Relaxed surfaces of Sr2CdSb2 (Cmc21)

Miller indices refer to the conventional cell with roughly a = 4.7 Å, b = 17.8 Å, c = 7.8 Å. A slab's termination, or an adsorbate's site, needn't be the most stable one. Unless it was free, the lattice is the bulk crystal's, which may come from another functional.

A (001) slab (8 Cd, 16 Sb and 16 Sr atoms), relaxed in r2SCAN+rVV10 with the first 18 atoms held:
40
Lattice="9.2588 0 0 2.4443 9.1951 0 0 0 31.0828" pbc="T T F"
Sr 4.728 3.666 12.963
Sr 5.95 8.263 12.963
Sb 1.762 1.993 13.299
Sb 2.984 6.59 13.299
Sb 6.27 0.794 13.548
Sb 7.492 5.392 13.548
Cd 8.251 2.729 14.284
Cd 9.473 7.327 14.284
Sr 1.68 4.476 15.541
Sr 2.902 9.074 15.541
Sr 5.753 0.932 16.883
Sr 6.975 5.529 16.883
Sb 8.719 2.605 17.22
Sb 9.941 7.202 17.22
Sb 4.211 3.803 17.468
Sb 5.433 8.401 17.468
Cd 2.23 1.868 18.205
Cd 3.452 6.466 18.205
Sr 2.726 9.097 7.823
Sb 8.687 2.573 9.331
Sb 9.892 7.25 9.359
Sr 7.025 5.483 9.462
Sb 5.367 8.407 9.616
Sr 5.775 0.955 9.711
Sb 4.211 3.817 9.709
Cd 2.153 1.941 10.135
Cd 3.335 6.448 10.179
Sr 10.12 4.688 11.497
Sr 8.9 0.099 11.623
Sr 8.921 0.093 19.377
Sr 10.019 4.715 19.352
Sr 4.621 3.76 20.731
Sb 6.062 0.851 20.798
Sr 5.772 8.264 20.838
Sb 1.676 2.03 21.274
Sb 2.861 6.611 21.28
Cd 8.096 2.632 21.405
Cd 9.355 7.482 21.382
Sb 7.469 5.392 21.797
Sr 10.393 4.613 23.089

A (130) slab (6 Cd, 12 Sb and 12 Sr atoms), relaxed in r2SCAN+rVV10:
30
Lattice="7.8414 0 0 0 11.445 0 0 0 25.9678" pbc="T T F"
Sr 4.032 9.103 7.812
Sb 5.556 6.374 8.409
Cd 2.744 5.933 8.577
Sr 5.167 3.052 9.032
Sb 1.797 3.37 9.107
Sb 5.761 11.316 9.243
Sr 1.163 0.247 9.898
Sb 1.649 8.323 9.867
Cd 6.605 8.706 10.061
Sr 7.798 5.554 10.795
Sr 3.95 6.355 11.535
Cd 2.637 3.126 11.863
Sb 5.565 3.531 12.288
Sr 5.254 0.1 12.534
Sb 2.027 0.546 13.013
Sb 5.948 8.352 12.955
Sr 1.333 8.798 13.433
Sb 1.644 5.367 13.68
Cd 6.558 5.772 14.105
Sr 0.03 2.543 14.433
Sr 3.877 3.344 15.173
Cd 2.684 0.192 15.907
Sb 5.57 0.575 16.101
Sr 5.083 8.651 16.07
Sb 1.84 9.027 16.725
Sb 5.717 5.528 16.86
Sr 1.246 5.847 16.936
Cd 6.664 2.965 17.391
Sb 1.635 2.525 17.559
Sr 0.111 11.24 18.155

A (001) slab (4 Cd, 8 Sb and 8 Sr atoms), relaxed in r2SCAN+rVV10 with the first 8 atoms held:
20
Lattice="4.7572 0 0 -2.3786 8.9481 0 0 0 29.8259" pbc="T T F"
Sr 0 3.627 12.963
Sb 2.379 1.191 13.299
Sb 2.379 5.856 13.548
Cd 0 7.273 14.284
Sr 0 0.473 15.541
Sr 2.379 5.321 16.883
Sb 0 7.758 17.22
Sb 0 3.092 17.468
Sr 0 0.444 7.731
Sb 0 7.819 9.226
Sb 0 3.076 9.564
Sr 2.379 5.371 9.791
Cd 2.379 1.663 10.42
Sr 2.379 8.56 11.673
Cd 2.379 1.748 18.321
Sr 2.379 8.577 19.404
Sb 2.379 5.62 20.709
Sr 0 3.363 20.893
Sb 2.379 1.01 21.163
Cd 0 7.047 21.262

A (010) slab (4 Cd, 8 Sb and 8 Sr atoms), relaxed in r2SCAN+rVV10:
20
Lattice="4.7572 0 0 0 7.8414 0 0 0 31.6025" pbc="T T F"
Sr 0 5.118 7.996
Sb 0 1.9 8.114
Cd 2.379 2.562 9.525
Sb 2.379 5.598 10.135
Sr 0 0.069 10.812
Sr 0 3.874 11.789
Sb 2.379 1.687 12.543
Cd 2.379 6.65 13.039
Sb 0 5.821 14.392
Sr 0 1.318 14.964
Sr 2.379 5.239 16.638
Sb 2.379 1.9 17.21
Cd 0 2.729 18.564
Sb 0 5.607 19.059
Sr 2.379 7.795 19.814
Sr 2.379 3.99 20.791
Sb 0 1.677 21.467
Cd 0 6.483 22.078
Sb 2.379 5.821 23.488
Sr 2.379 1.197 23.606

A (021) slab (6 Cd, 12 Sb and 12 Sr atoms), relaxed in r2SCAN+rVV10 with the first 10 atoms held:
30
Lattice="4.7572 0 0 -2.3786 11.8977 0 0 0 31.2101" pbc="T T F"
Sb 0 3.581 13.597
Sr 0 0.341 13.874
Cd 0 9.794 14.345
Sb 2.379 8.243 14.725
Cd 2.379 3 15.085
Sr 0 6.181 15.753
Sb 2.379 0.196 16.233
Sr 0 2.213 17.447
Sb 2.379 4.571 17.613
Sr 2.379 10.039 17.586
Sb 2.379 9.981 7.666
Sr 2.379 6.77 8.138
Sb 2.379 3.122 8.617
Cd 0 9.704 9.069
Cd 0 4.321 9.312
Sr 0 0.778 9.552
Sb 0 6.891 10.466
Sr 2.379 9.014 11.463
Sb 0 11.331 11.738
Sr 2.379 4.92 11.836
Sb 0 8.654 19.47
Sr 0 5.486 19.804
Cd 2.379 3.019 20.189
Sb 0 1.418 20.575
Cd 2.379 8.513 21.054
Sr 0 11.197 21.689
Sb 2.379 5.257 22.352
Sr 0 3.222 23.149
Sr 0 7.614 23.434
Sb 2.379 9.814 23.58

A (011) slab (6 Cd, 12 Sb and 12 Sr atoms), relaxed in r2SCAN+rVV10 with the first 10 atoms held:
30
Lattice="4.7572 0 0 0 19.5386 0 0 0 25.8521" pbc="T T F"
Sb 2.379 4.554 11.291
Cd 0 6.148 11.397
Sr 0 2.278 11.65
Sr 2.379 8.62 11.686
Sr 0 17.522 12.066
Sb 2.379 11.792 12.4
Sb 2.379 0.181 12.936
Cd 0 10.79 13.644
Sb 0 7.77 13.892
Sr 2.379 5.403 14.561
Sb 0 12.862 7.666
Sr 0 16.834 8.192
Cd 2.379 14.055 8.444
Sr 2.379 6.098 8.537
Sr 2.379 10.685 8.611
Sb 0 0.471 8.754
Sb 0 8.201 9.141
Cd 2.379 19.228 9.993
Sb 2.379 16.074 10.32
Sr 0 13.723 11.258
Sb 0 15.764 14.759
Cd 2.379 17.464 14.915
Sr 0 0.432 15.262
Sr 2.379 13.397 15.303
Sr 2.379 9.418 15.865
Sb 0 3.626 16.012
Sb 0 11.477 16.485
Cd 2.379 2.382 16.824
Sb 2.379 19.032 17.461
Sr 0 16.965 17.749

A (150) slab (8 Cd, 16 Sb and 16 Sr atoms), relaxed in r2SCAN+rVV10:
40
Lattice="7.8414 0 0 0 14.8833 0 0 0 26.9172" pbc="T T F"
Sr 5.089 12.937 7.859
Sb 1.812 12.943 7.97
Sb 5.551 1.222 8.108
Cd 2.698 0.699 8.159
Sr 4.017 3.985 8.219
Sb 1.672 2.695 10.028
Sb 5.789 5.727 10.139
Sr 7.826 14.629 10.166
Cd 6.635 3.003 10.282
Cd 2.596 11.946 10.546
Sr 5.195 8.817 10.769
Sr 1.173 5.967 10.886
Sb 1.89 9.185 10.939
Sb 5.576 12.214 11.017
Sr 3.949 0.298 11.091
Sb 1.665 13.686 12.905
Sb 5.959 1.875 12.952
Sr 0 10.774 13.08
Sr 5.264 5.076 13.372
Cd 6.602 13.987 13.415
Sr 1.344 2.204 13.545
Cd 2.682 8.177 13.502
Sr 3.92 11.389 13.837
Sb 2.038 5.406 13.965
Sb 5.586 8.478 14.013
Sr 0.028 6.983 15.827
Sb 1.655 9.95 15.901
Sr 5.093 1.313 16.031
Sb 5.811 12.979 15.978
Sr 1.274 13.347 16.149
Cd 6.516 10.218 16.371
Cd 2.714 4.278 16.635
Sb 1.868 1.553 16.779
Sr 3.906 7.535 16.751
Sb 5.593 4.586 16.889
Sr 0.096 3.296 18.698
Sb 1.63 6.059 18.81
Cd 6.619 6.581 18.758
Sb 5.732 9.221 18.948
Sr 1.168 9.227 19.058
